Relaxed structures from a DFT study of the reaction HCOOH* + F* → HCOO* + HF* on Mo(110) precovered with 10.7 F per nm²

They can include metastable forms and reference structures, such as a clean host or a free molecule. Learned potentials proposed many of the starting structures, and made any amorphous part.

A slab (F12Mo64), relaxed in rev-vdW-DF2 with the first 32 atoms held:
76
Lattice="10.9074 0 0 -3.6358 10.2836 0 0 0 22.5" pbc="T T F"
Mo 0 0 6
Mo 2.727 0 6
Mo 5.454 0 6
Mo 8.181 0 6
Mo -0.909 2.571 6
Mo 1.818 2.571 6
Mo 4.545 2.571 6
Mo 7.272 2.571 6
Mo -1.818 5.142 6
Mo 0.909 5.142 6
Mo 3.636 5.142 6
Mo 6.363 5.142 6
Mo -2.727 7.713 6
Mo 0 7.713 6
Mo 2.727 7.713 6
Mo 5.454 7.713 6
Mo 0.909 1.285 8.226
Mo 3.636 1.285 8.226
Mo 6.363 1.285 8.226
Mo 9.089 1.285 8.226
Mo 0 3.856 8.226
Mo 2.727 3.856 8.226
Mo 5.454 3.856 8.226
Mo 8.181 3.856 8.226
Mo -0.909 6.427 8.226
Mo 1.818 6.427 8.226
Mo 4.545 6.427 8.226
Mo 7.272 6.427 8.226
Mo -1.818 8.998 8.226
Mo 0.909 8.998 8.226
Mo 3.636 8.998 8.226
Mo 6.363 8.998 8.226
Mo 2.723 0.015 10.432
Mo 3.656 5.139 10.421
Mo 6.392 5.134 10.431
Mo 2.732 7.717 10.446
Mo 5.465 7.706 10.42
Mo 4.551 10.275 10.414
Mo 5.464 0.022 10.455
Mo 1.845 2.543 10.523
Mo -0.898 2.557 10.495
Mo 4.552 2.573 10.53
Mo 7.271 2.582 10.479
Mo -1.816 5.138 10.464
Mo 0.932 5.151 10.453
Mo -2.703 7.695 10.502
Mo 0.023 7.696 10.508
Mo 7.262 10.264 10.468
Mo 4.624 6.382 12.527
Mo 6.467 1.142 12.581
Mo 9.062 1.279 12.643
Mo -0.062 3.838 12.579
Mo 2.725 3.941 12.638
Mo 7.288 6.42 12.622
Mo 3.706 8.873 12.61
Mo -1.803 9.015 12.582
Mo 0.818 9.025 12.6
Mo 6.218 9.02 12.636
Mo 1.077 1.115 12.735
Mo 8.118 3.798 12.695
Mo 5.47 3.978 12.716
Mo -0.754 6.29 12.704
Mo 2.002 6.329 12.706
Mo 3.719 1.117 12.811
F 7.556 8.142 14.023
F 10.335 0.432 14.118
F 9.437 2.959 14.118
F 1.27 3.207 14.057
F 4.02 3.178 14.087
F 8.571 5.671 14.127
F -0.613 8.164 14.083
F 2.167 8.342 14.075
F 5.307 1.014 14.293
F 6.747 3.675 14.317
F 0.674 5.936 14.28
F 2.384 0.923 14.41
